Relaxed structures: amorphous SiO2/HfO2 with an oxide layer of 75% Tb and 25% Po

Each slab has the added oxide between SiO2 below and HfO2 above. Learned potentials melted, quenched and relaxed it. DFT then relaxed only its middle, for up to 12 steps.

A slab (Hf24O109Po2Si24Tb6), relaxed in r2SCAN:
165
Lattice="10.5 0 0 0 10.5 0 0 0 29" pbc="T T F"
O 0.204 5.249 5.045
O 2.096 7.242 5.178
O 9.776 2.42 5.3
O 7.091 1.838 5.445
O 10 7.893 5.401
O 7.37 8.236 5.383
O 4.869 7.239 5.514
O 8.949 10.359 5.509
Si 0.604 6.722 5.666
Si 8.625 1.405 5.932
Si 10.411 3.842 5.882
O 4.255 3.054 6.05
Si 3.409 7.758 6.023
Si 8.78 8.806 5.982
O 3.461 9.398 6.047
Si 6.324 7.329 6.236
Si 5.748 2.313 6.333
O 7.015 5.874 6.425
O 1.421 3.504 6.465
O 9.135 4.276 6.795
O 5.224 0.851 6.854
O 2.651 1.291 7.041
Si 2.862 2.906 6.971
Si 3.783 0.12 7.079
O 6.499 3.457 7.205
Si 7.624 4.631 7.249
O 0.657 6.54 7.283
O 3.221 7.095 7.501
O 8.755 1.414 7.575
O 8.639 8.682 7.63
O 6.136 8.044 7.699
Si 1.826 6.92 8.324
O 3.176 3.6 8.43
O 3.758 9.966 8.54
Si 7.291 8.768 8.589
O 7.843 4.937 8.813
O 7.026 10.352 8.837
Si 8.187 1.027 9.045
O 1.661 8.338 9.095
O 2.008 5.74 9.416
O 7.427 2.346 9.626
Si 2.791 9.337 9.671
Si 2.498 4.232 9.766
O 9.425 0.679 9.978
Si 7.636 3.894 10.024
O 7.565 8.093 10.04
O 1.183 3.397 10.323
O 9.054 4.131 10.746
O 3.846 8.592 10.726
O 2.174 10.434 10.665
O 3.646 4.215 10.905
O 6.337 4.274 10.872
O 9.996 8.47 11.272
Si 10.473 3.795 11.351
Si 8.409 8.311 11.433
Tb 0.07 0.019 11.616
O 5.015 6.37 11.588
Si 5.018 4.727 11.652
Si 3.944 7.488 11.93
O 0.492 5.091 12.134
O 8.074 9.86 12.058
O 2.513 6.841 12.236
Tb 3.875 0.112 12.289
O 5.891 0.779 12.355
O 10.049 2.586 12.42
O 7.96 7.347 12.637
O 1.964 1.145 12.95
Si 7.167 0.187 13.086
Si 1.393 6.025 13.072
O 5.019 4.254 13.169
O 4.422 8.485 13.165
Si 8.943 2.825 13.657
O 7.971 4.061 13.689
O 8.174 1.352 13.767
O 2.165 4.893 14.046
O 0.546 6.975 13.98
O 10.148 9.785 13.962
O 4.207 1.181 14.389
Tb 9.102 7.682 14.434
O 6.678 9.78 14.436
Po 2.447 2.022 14.672
O 10.005 2.977 14.938
Tb 6.203 4.527 14.916
Hf 5.374 8.079 14.977
O 4.18 6.446 15.125
Si 3.134 5.225 15.329
O 6.857 6.806 15.454
O 1.846 0.173 15.65
Po 10.214 0.355 15.593
O 3.968 3.903 15.729
Tb 5.731 0.845 15.936
O 9.472 6.135 16.026
O 7.002 2.641 16.06
Hf 0.039 4.471 16.222
O 4.479 9.314 16.253
O 1.967 5.713 16.425
O 9.167 9.392 16.519
O 1.466 3.27 16.981
O 4.177 1.277 17.571
Tb 7.921 6.321 17.555
O 9.249 4.147 17.68
Hf 3.047 9.839 17.679
O 6.525 4.507 17.835
O 6.814 0.765 17.936
Hf 7.811 2.76 17.878
O 1.702 8.296 17.892
O 6.821 8.322 17.908
O 1.737 0.839 18.099
O 9.313 1.308 18.227
Hf 2.597 6.386 18.235
Hf 2.785 2.706 18.366
O 4.244 7.334 18.369
Hf 8.275 9.709 18.404
O 3.615 4.679 18.642
O 9.232 7.688 18.684
O 4.324 9.798 19.278
Hf 5.461 0.973 19.487
Hf 5.463 4.41 19.521
Hf 5.647 8.117 19.499
Hf 0.385 0.982 19.56
Hf 0.408 8.199 19.581
O 4.371 2.627 19.774
O 6.892 2.78 19.805
O 9.63 9.854 19.837
O 1.542 2.652 19.942
O 6.482 6.259 19.92
O 1.54 6.475 19.898
O 6.839 9.82 20.037
O 1.601 9.823 20.062
O 0.369 4.539 21.649
O 0.369 1.041 21.651
O 5.618 1.04 21.652
O 5.618 4.54 21.654
O 0.367 8.046 21.651
O 5.618 8.039 21.65
O 2.897 1.044 21.846
O 2.897 4.543 21.848
O 8.145 4.537 21.848
O 2.896 8.045 21.843
O 8.146 8.041 21.849
O 8.147 1.038 21.851
Hf 1.783 2.793 22.134
Hf 7.031 2.787 22.137
Hf 1.782 6.295 22.131
Hf 7.032 6.289 22.136
Hf 1.779 9.795 22.132
Hf 7.032 9.79 22.137
Hf 4.366 1.041 23.237
Hf 9.619 1.039 23.239
Hf 4.368 4.542 23.239
Hf 9.619 4.538 23.235
Hf 4.366 8.043 23.234
Hf 9.618 8.042 23.237
O 0.414 2.793 23.607
O 5.663 2.79 23.611
O 0.415 6.294 23.604
O 5.664 6.294 23.61
O 0.41 9.795 23.607
O 5.657 9.79 23.605
O 3.221 2.794 23.663
O 8.472 2.79 23.664
O 3.222 6.295 23.658
O 8.474 6.289 23.659
O 3.215 9.794 23.662
O 8.467 9.79 23.67

A slab (Hf24O109Po2Si24Tb6), relaxed in r2SCAN:
165
Lattice="10.5 0 0 0 10.5 0 0 0 29" pbc="T T F"
O 7.592 0.254 5.096
O 5.003 0.852 5.087
O 8.409 8.034 5.102
O 10.147 10.115 5.322
O 2.281 0.068 5.373
O 4.732 4.597 5.536
O 7.334 5.437 5.474
O 6.743 2.852 5.642
Si 8.635 9.6 5.624
Si 6.46 1.243 5.757
O 3.147 2.494 5.84
O 2.041 4.934 5.81
Si 3.574 0.929 5.885
O 9.927 5.965 5.907
Si 8.407 6.592 5.932
Si 6.264 4.363 6.092
Si 3.355 4.049 6.225
Si 0.918 10.482 6.271
Si 0.693 5.272 6.678
O 0.814 1.424 6.993
O 8.428 9.501 7.233
O 6.341 0.931 7.349
O 0.218 3.897 7.343
O 3.861 0.274 7.361
O 7.872 6.981 7.424
O 5.873 8.886 7.54
O 0.94 9.397 7.475
O 6.105 4.55 7.724
O 3.555 4.084 7.851
O 1.153 6.205 7.905
Si 7.405 8.448 7.929
Si 5.293 10.36 8.002
Si 0.314 2.493 8.084
O 9.287 2.164 8.477
Si 4.897 4.13 8.764
Si 1.181 9.349 9.084
O 1.379 2.549 9.293
Si 0.549 6.471 9.422
O 7.711 8.238 9.539
O 9.424 6.019 9.604
O 0.362 8.084 9.589
O 2.719 9.256 9.605
O 5.12 10.351 9.592
O 5.212 2.86 9.728
O 4.683 5.432 9.678
O 0.538 0.151 9.811
Si 8.749 1.949 10.017
O 8.178 0.459 10.239
Si 8.276 6.898 10.364
O 4.854 7.954 10.419
Si 1.02 1.534 10.501
O 7.665 3.033 10.543
O 1.579 5.946 10.494
Si 4.076 9.387 10.481
Si 5.191 6.419 10.828
O 6.862 6.188 10.881
O 10.067 2.223 11.034
Si 6.15 2.779 11.092
O 2.123 1.357 11.581
Po 6.976 9.974 11.597
O 8.927 7.418 11.747
O 6.024 1.309 11.831
O 4.077 10.016 11.938
O 4.514 6.092 12.231
O 5.534 3.635 12.282
Tb 2.264 6.116 12.543
O 10.463 5.284 12.576
Tb 3.798 1.729 12.827
Si 9.807 6.723 12.981
Hf 10.198 3.284 13.102
O 2.184 3.626 13.077
O 0.612 7.65 13.231
O 8.096 10.045 13.168
Tb 6.576 5.316 13.523
O 0.005 1.357 13.573
O 8.452 3.79 13.659
Po 0.994 10.149 13.773
O 6.065 7.508 13.906
O 8.703 6.565 14.173
O 2.698 0.66 14.454
Si 2.047 3.994 14.678
O 2.381 5.568 14.744
O 3.292 8.055 14.674
Si 4.897 8.063 14.922
O 0.446 3.779 14.964
Tb 7.941 8.732 15.023
O 5.745 9.406 15.388
O 10.48 9.781 15.444
O 3.17 3.205 15.516
O 6.571 4.697 15.563
Tb 8.867 4.683 15.811
O 5.296 1.76 16.221
O 4.98 7.054 16.244
Hf 2.095 6.918 16.334
Hf 3.242 1.249 16.413
O 0.12 6.598 16.503
O 8.01 10.43 16.528
O 9.209 2.51 16.898
O 7.616 7.474 16.912
Tb 4.899 4.176 16.988
Hf 6.066 0.151 17.087
Hf 9.927 0.367 17.241
O 1.465 1.056 17.34
O 4.012 10.195 17.3
Si 6.085 7.31 17.446
O 2.894 5.48 17.519
O 2.35 8.297 17.696
O 8.692 5.068 18.015
O 3.612 2.296 18.154
O 9.842 9.157 18.163
O 5.86 5.955 18.275
Hf 9.579 7.213 18.267
O 5.598 8.585 18.318
Hf 9.585 3.218 18.672
O 0.97 3.723 18.91
O 6.095 0.748 18.975
O 5.885 3.634 18.987
Hf 3.646 8.942 18.973
O 10.279 1.359 19.136
Hf 1.833 1.896 19.316
O 0.555 6.457 19.273
Hf 2.181 5.46 19.461
Hf 7.238 5.243 19.559
Hf 4.982 2.103 19.733
O 3.207 0.3 19.927
O 8.263 6.944 19.867
O 3.307 7.127 19.957
O 3.165 3.535 20.102
O 8.292 3.597 20.097
O 1.762 1.884 21.642
O 1.759 5.388 21.646
O 1.758 8.879 21.642
O 7.011 1.887 21.653
O 7.007 5.39 21.659
O 7.005 8.883 21.655
O 4.291 1.883 21.843
O 9.538 1.885 21.847
O 4.29 5.383 21.84
O 9.536 5.385 21.847
O 4.287 8.881 21.848
O 9.534 8.881 21.851
Hf 3.177 0.132 22.125
Hf 8.426 0.133 22.137
Hf 3.175 3.633 22.125
Hf 8.423 3.634 22.139
Hf 3.172 7.131 22.128
Hf 8.42 7.133 22.141
Hf 0.516 1.881 23.23
Hf 5.761 1.882 23.237
Hf 0.51 5.382 23.233
Hf 5.755 5.382 23.24
Hf 0.514 8.879 23.232
Hf 5.759 8.881 23.24
O 1.809 0.13 23.596
O 7.056 0.135 23.608
O 1.809 3.628 23.599
O 7.055 3.63 23.614
O 1.809 7.135 23.606
O 7.055 7.137 23.619
O 4.614 0.134 23.659
O 9.869 0.133 23.659
O 4.612 3.635 23.656
O 9.868 3.635 23.661
O 4.612 7.129 23.659
O 9.867 7.13 23.663

A slab (Hf24O109Po2Si24Tb6), relaxed in r2SCAN:
165
Lattice="10.5 0 0 0 10.5 0 0 0 30" pbc="T T F"
O 1.678 7.81 5.482
O 2.26 10.498 5.715
O 1.025 2.388 5.924
O 9.948 6.637 5.947
O 1.518 5.007 5.979
O 4.038 8.484 6.134
Si 2.509 8.99 6.24
O 7.526 5.428 6.253
Si 1.042 6.544 6.263
Si 2.102 1.363 6.59
O 3.497 2.172 6.58
O 5.216 6.1 6.614
O 5.687 0.768 6.74
O 5.747 3.474 6.654
Si 0.705 3.779 6.699
O 9.637 4.157 6.673
Si 9.001 5.64 6.801
Si 6.244 4.941 7.1
Si 4.938 7.596 7.142
Si 4.978 2.168 7.194
O 6.199 8.6 7.414
O 2.074 9.091 7.792
O 1.365 6.654 7.862
Si 6.011 10.142 7.881
O 1.629 1.094 8.138
O 0.963 3.523 8.301
O 8.922 6.267 8.293
O 7.383 0.137 8.549
O 4.189 7.248 8.51
O 9.574 1.588 8.598
O 6.573 4.87 8.707
O 4.911 2.234 8.837
Si 1.471 7.997 8.788
Si 0.591 2.062 8.941
O 4.709 10.22 8.907
O 10.448 8.305 9.215
Si 8.236 1.189 9.417
Si 9.314 7.203 9.553
O 7.393 2.508 9.689
Si 4.574 1.001 9.888
Si 6.981 4.022 10.04
Si 3.901 7.306 10.092
O 2.354 7.856 10.137
O 8.118 8.143 10.111
O 3.098 0.984 10.617
O 0.597 2.214 10.55
O 8.681 0.292 10.685
O 8.311 4.614 10.692
O 3.936 5.894 10.806
O 9.983 6.438 10.819
O 4.873 8.297 10.89
O 3.351 3.455 11.091
O 5.595 0.952 11.159
O 5.842 4.125 11.153
Si 8.391 9.309 11.239
Si 4.375 4.597 11.656
Si 2.978 2.092 11.815
Si 9.28 5.32 11.761
Si 0.189 2.685 12.08
O 7.036 9.306 12.084
O 10.456 4.292 12.192
Si 5.658 8.502 12.289
O 9.563 8.931 12.281
Po 1.039 8.906 12.609
Si 5.394 0.71 12.796
O 9.538 1.933 12.824
O 1.66 2.276 12.753
O 5.94 7.046 12.918
O 3.987 1.591 13.021
O 8.402 5.915 12.979
O 4.825 9.666 13.08
O 4.25 4.638 13.224
O 0.928 7.123 13.478
O 6.543 1.185 13.762
Si 7.177 6.543 13.89
O 1.027 10.123 14.116
Tb 8.509 1.524 14.671
O 7.636 7.828 14.71
O 6.667 5.383 14.917
Tb 2.671 1.892 14.978
O 3.446 6.913 15.223
Tb 4.405 4.829 15.323
Hf 1.411 6.379 15.257
O 2.188 4.383 15.423
O 8.81 10.183 15.737
O 0.669 1.933 15.846
O 10.289 5.254 15.83
O 4.494 2.655 15.946
O 2.955 0.042 16.188
O 1.387 8.104 16.281
O 5.459 9.104 16.335
Hf 7.479 8.85 16.439
Tb 0.541 10.187 16.423
Tb 8.172 4.93 16.544
Hf 3.53 8.534 16.471
O 8.379 2.655 16.59
Hf 0.666 3.701 16.959
O 8.314 7.275 17.3
Tb 5.084 1.181 17.439
O 3.586 7.09 17.902
O 2.175 4.167 18.105
O 7.01 10.267 18.134
O 9.82 10.294 18.286
O 10.422 2.351 18.419
O 9.947 4.822 18.356
O 7.17 5.186 18.423
Hf 8.502 1.507 18.49
O 6.537 2.379 18.653
O 3.215 9.645 18.667
O 3.773 2.111 18.921
Hf 8.957 6.53 19.107
O 0.143 7.599 19.35
Po 3.327 7.84 19.72
Hf 3.007 3.906 19.888
Hf 6.807 3.962 19.919
O 5.293 7.938 19.898
O 8.164 8.123 20.018
Hf 10.023 9.327 20.024
Hf 6.64 9.445 20.045
Hf 2.998 0.746 20.09
O 8.55 2.729 20.092
Hf 10.402 3.618 20.057
O 1.705 2.417 20.423
O 4.879 4.67 20.369
O 8.353 0.101 20.504
O 1.309 10.231 20.539
O 4.928 0.129 20.553
O 1.427 5.047 20.553
O 8.505 5.194 20.597
O 3.158 3.886 22.191
O 6.66 3.886 22.192
O 10.16 3.888 22.194
O 3.16 9.136 22.18
O 6.657 9.139 22.18
O 10.16 9.142 22.178
O 3.159 1.163 22.374
O 6.659 1.163 22.378
O 10.159 1.167 22.376
O 3.16 6.41 22.385
O 6.66 6.411 22.384
O 10.16 6.413 22.374
Hf 1.408 0.048 22.662
Hf 4.908 0.046 22.66
Hf 8.409 0.049 22.661
Hf 1.409 5.296 22.675
Hf 4.909 5.296 22.676
Hf 8.41 5.295 22.676
Hf 3.159 2.628 23.77
Hf 6.659 2.628 23.772
Hf 10.16 2.629 23.774
Hf 3.16 7.885 23.767
Hf 6.66 7.885 23.766
Hf 10.16 7.883 23.761
O 1.41 3.922 24.147
O 4.908 3.922 24.145
O 8.408 3.921 24.148
O 1.408 9.174 24.132
O 4.907 9.175 24.134
O 8.406 9.175 24.13
O 1.409 1.479 24.192
O 4.908 1.48 24.19
O 8.409 1.48 24.194
O 1.405 6.734 24.196
O 4.91 6.735 24.199
O 8.413 6.736 24.196

A slab (Hf24O109Po2Si24Tb6), relaxed in r2SCAN:
165
Lattice="10.5 0 0 0 10.5 0 0 0 29" pbc="T T F"
O 0.426 2.668 5.017
O 3.056 2.138 5.139
O 5.72 2.302 5.082
O 8.345 2.953 5.169
O 6.562 4.777 5.647
Si 6.883 3.196 5.777
Si 4.426 1.811 5.93
Si 9.728 3.36 5.877
Si 1.737 2.535 5.973
O 10.031 4.957 6.003
O 4.343 6.039 5.972
O 3.531 8.483 6.05
O 1.696 6.511 6.151
O 4.562 0.267 6.306
Si 3.181 6.99 6.552
O 1.871 3.975 6.741
Si 5.746 5.693 6.696
Si 0.891 5.282 6.843
O 1.403 1.349 7.049
O 6.633 6.939 7.184
Si 4.098 9.515 7.173
O 4.299 2.592 7.353
O 6.863 2.815 7.372
O 9.836 2.84 7.432
O 9.449 0.381 7.906
Si 0.095 1.511 8.004
O 5.412 4.876 8.058
O 5.341 8.984 8.062
Si 5.512 3.273 8.172
O 3.284 7.019 8.186
O 7.892 8.933 8.234
O 2.936 9.624 8.325
O 0.522 5.616 8.381
Si 6.588 8.017 8.389
O 10.199 8.313 8.889
Si 9.13 9.559 8.935
Si 3.119 8.198 9.278
Si 0.408 6.941 9.434
O 0.561 1.784 9.511
O 6.614 7.153 9.691
O 5.397 3.102 9.763
O 1.776 7.674 10.023
O 4.26 8.028 10.48
O 8.516 9.715 10.485
O 10.226 6.368 10.784
Si 5.603 7.142 10.926
Si 0.752 2.389 11.015
O 10.346 3.753 11.15
Si 5.588 3.996 11.126
O 5.207 5.617 11.179
O 2.246 2.969 11.262
O 5.968 10.196 11.375
O 7.142 3.826 11.465
Si 7.371 9.42 11.646
O 3.698 0.984 11.876
Si 10.288 5.168 11.899
O 0.412 1.229 12.036
O 6.674 7.868 11.993
O 4.623 3.401 12.233
Si 3.296 2.493 12.409
Si 4.815 0.044 12.515
O 8.884 5.213 12.743
Si 7.89 3.841 12.914
O 0.995 5.532 12.971
Po 2.151 8.274 13.005
O 8.124 9.69 13.036
O 3.982 9.279 13.194
O 8.52 2.433 13.269
Tb 9.726 0.687 13.69
O 5.634 0.791 13.681
O 0.637 9.31 13.756
O 2.874 2.571 13.932
O 6.79 4.372 13.974
Tb 8.085 7.438 14.255
Si 0.711 5.359 14.645
O 10.364 3.999 14.795
O 2.478 7.661 14.822
O 10.349 6.739 14.937
O 6.137 8.607 14.991
Po 6.74 0 15.209
O 8.986 9 15.49
Si 6.862 4.575 15.605
O 1.969 5.171 15.657
O 7.609 6.037 15.768
Tb 3.289 3.311 15.939
Hf 0.349 8.598 15.947
O 9.23 1.088 16.026
O 5.323 4.601 16.12
Tb 3.952 8.842 16.087
O 7.972 3.556 16.211
O 1.94 9.852 16.233
O 5.087 0.412 16.276
Hf 9.912 2.955 16.43
O 1.34 2.17 16.651
O 0.098 7.394 17.572
O 3.652 7.258 17.661
O 3.652 1.892 17.841
O 10.425 4.524 17.816
Tb 8.608 6.014 17.85
Hf 1.891 0.639 17.938
O 6.677 7.229 17.907
O 6.953 9.826 17.858
O 0.007 9.91 17.866
Hf 8.694 0.431 18.022
O 3.514 4.525 18.003
Tb 1.772 5.892 17.95
O 3.623 9.867 18.127
O 6.855 4.708 18.201
Hf 5.193 5.869 18.283
Hf 5.311 0.703 18.42
O 7.11 1.777 18.371
O 9.677 2.096 18.466
O 1.675 2.116 19.485
Hf 3.418 3.212 19.536
O 8.767 7.462 19.542
Hf 6.926 8.448 19.471
Hf 0.034 8.557 19.474
Hf 6.856 3.366 19.594
Hf 0.082 3.454 19.598
O 1.726 7.392 19.625
Hf 3.446 8.45 19.567
O 5.128 7.305 19.834
O 5.137 2.133 19.869
O 1.712 9.922 19.908
O 8.756 10.009 19.898
O 8.724 4.353 20.013
O 1.728 4.649 19.972
O 5.153 4.64 20.014
O 5.326 9.877 19.994
O 3.47 8.726 21.649
O 10.469 8.726 21.648
O 3.471 3.474 21.656
O 6.979 3.472 21.659
O 10.469 3.474 21.659
O 6.974 8.721 21.651
O 6.972 0.749 21.84
O 3.473 0.752 21.845
O 10.469 0.752 21.843
O 3.468 5.999 21.852
O 6.971 5.998 21.851
O 10.467 6 21.851
Hf 1.716 4.885 22.142
Hf 5.219 4.887 22.143
Hf 8.719 4.881 22.146
Hf 1.719 10.138 22.129
Hf 5.221 10.135 22.133
Hf 8.72 10.132 22.129
Hf 3.472 2.221 23.238
Hf 6.972 2.214 23.238
Hf 10.469 2.217 23.238
Hf 3.467 7.474 23.235
Hf 6.97 7.471 23.238
Hf 10.468 7.473 23.235
O 1.721 3.512 23.613
O 5.219 3.513 23.613
O 8.72 3.509 23.621
O 1.716 8.765 23.601
O 5.216 8.767 23.607
O 8.72 8.764 23.607
O 1.719 1.071 23.657
O 5.224 1.071 23.661
O 8.718 1.066 23.659
O 1.716 6.324 23.666
O 5.219 6.326 23.665
O 8.717 6.322 23.668

A slab (Hf24O109Po2Si24Tb6), relaxed in r2SCAN:
165
Lattice="10.5 0 0 0 10.5 0 0 0 29" pbc="T T F"
O 8.34 2.939 5.009
O 9.342 5.638 5.248
O 2.795 9.296 5.439
O 4.373 0.968 5.597
O 0.444 3.66 5.607
O 0.24 7.899 5.572
Si 9.357 4.074 5.695
O 2.63 5.498 5.713
O 7.881 7.636 5.969
O 5.598 9.187 6.019
O 5.832 3.13 6.137
Si 9.432 7.019 6.116
Si 4.148 9.952 6.144
O 2.979 3.093 6.214
Si 1.805 4.212 6.339
O 5.072 6.774 6.307
Si 1.552 8.604 6.312
Si 4.413 2.364 6.445
Si 7.42 2.819 6.417
Si 6.339 7.835 6.583
Si 3.541 6.37 6.762
O 8.438 3.956 7.093
O 2.469 7.542 7.176
O 0.802 9.751 7.175
O 7.462 1.465 7.35
O 9.897 6.681 7.656
O 3.784 10.035 7.737
O 1.189 4.68 7.796
O 4.423 2.023 8.034
O 3.766 5.393 8.036
O 6.7 7.83 8.161
Si 0.62 0.262 8.415
O 9.77 1.144 8.401
O 1.883 1.278 8.415
Si 3.447 0.871 8.598
O 6.517 4.773 8.585
Si 0.252 5.694 8.657
Si 8.202 1.289 8.805
Si 4.999 5.207 9.126
O 7.539 10.45 9.37
O 9.823 4.653 9.491
O 7.654 2.514 9.704
Si 6.653 7.416 9.691
O 0.965 6.619 9.778
O 5.196 6.648 9.839
O 0.463 9.982 9.842
Si 6.828 3.879 9.961
O 3.803 0.506 10.152
O 7.977 6.747 10.203
O 5.183 4.009 10.312
O 6.521 8.607 10.834
Si 7.244 10.059 10.905
Si 9.426 4.481 11.033
O 7.768 4.46 11.195
Si 0.741 6.84 11.377
Si 10.368 9.863 11.36
O 8.739 10.06 11.531
Si 4.422 0.198 11.642
O 6.067 0.426 11.604
O 10.065 3.133 11.616
O 0.218 8.319 11.762
O 10.019 5.792 11.874
O 2.15 6.56 12.091
O 4.026 9.247 12.265
O 0.586 0.382 12.383
Tb 7.631 6.758 12.407
O 3.84 1.327 12.648
O 5.412 6.482 12.65
Hf 3.745 7.366 12.932
Po 0.657 2.364 13.18
O 8.617 8.175 13.706
O 3.451 3.625 13.914
Si 4.218 2.201 13.959
O 7.545 5.295 14.014
O 5.796 2.502 14.148
O 9.493 2.012 14.202
Tb 5.392 4.845 14.313
O 3.659 6.504 14.71
O 0.499 6.926 14.852
O 0.386 3.914 15.056
Po 9.96 8.65 15.073
O 3.704 1.359 15.315
Tb 9.134 5.438 15.395
O 1.127 1.58 15.458
Tb 1.932 5.424 15.788
Si 10.03 2.311 15.872
Tb 6.838 2.239 16.162
O 9.079 0.888 16.275
Si 2.504 1.967 16.259
O 8.75 3.458 16.276
O 8.843 7.501 16.275
O 5.662 4.053 16.364
O 2.827 3.512 16.642
O 0.089 2.424 17.59
O 0.205 5.465 17.618
O 2.518 1.295 17.738
O 2.915 5.853 17.835
O 10.482 9.149 17.764
O 5.26 1.93 17.909
Hf 4.422 4.127 17.969
O 2.981 9.063 18.041
O 8.169 5.633 18.07
O 5.417 5.909 18.069
O 5.425 9.143 18.078
Hf 9.284 0.347 18.243
O 7.969 2.151 18.243
O 8.075 9.19 18.174
Hf 9.308 7.456 18.302
Hf 9.323 3.911 18.395
Hf 4.17 0.221 18.491
Hf 4.201 7.477 18.544
Hf 1.541 5.585 19.43
Hf 1.535 2.155 19.495
Tb 1.404 9.154 19.518
O 0.254 0.632 19.606
O 5.646 3.913 19.606
Hf 6.776 5.696 19.612
O 0.313 7.178 19.613
Hf 6.625 2.105 19.697
O 2.921 3.81 19.673
Hf 6.754 9.166 19.666
O 0.359 3.87 19.754
O 5.554 0.371 19.974
O 5.608 7.442 20.012
O 8.13 7.396 20.023
O 8.095 0.395 20.066
O 2.902 0.522 20.067
O 8.127 3.944 20.083
O 2.893 7.235 20.06
O 1.744 2.144 21.728
O 6.996 2.144 21.718
O 1.746 5.643 21.729
O 6.997 5.644 21.718
O 1.744 9.146 21.729
O 6.995 9.145 21.719
O 4.27 2.14 21.923
O 9.523 2.141 21.919
O 4.271 5.639 21.922
O 9.524 5.641 21.916
O 4.27 9.14 21.923
O 9.522 9.139 21.92
Hf 3.157 0.39 22.215
Hf 8.41 0.39 22.203
Hf 3.157 3.889 22.215
Hf 8.409 3.89 22.203
Hf 3.159 7.389 22.214
Hf 8.41 7.39 22.203
Hf 0.492 2.139 23.311
Hf 5.747 2.139 23.305
Hf 0.492 5.639 23.31
Hf 5.746 5.639 23.304
Hf 0.493 9.139 23.311
Hf 5.747 9.138 23.305
O 1.787 0.393 23.688
O 4.6 0.389 23.736
O 7.04 0.392 23.675
O 9.846 0.39 23.731
O 1.787 3.89 23.686
O 4.599 3.889 23.736
O 7.039 3.892 23.674
O 9.845 3.891 23.733
O 1.787 7.392 23.685
O 4.599 7.389 23.736
O 7.039 7.391 23.673
O 9.845 7.388 23.733
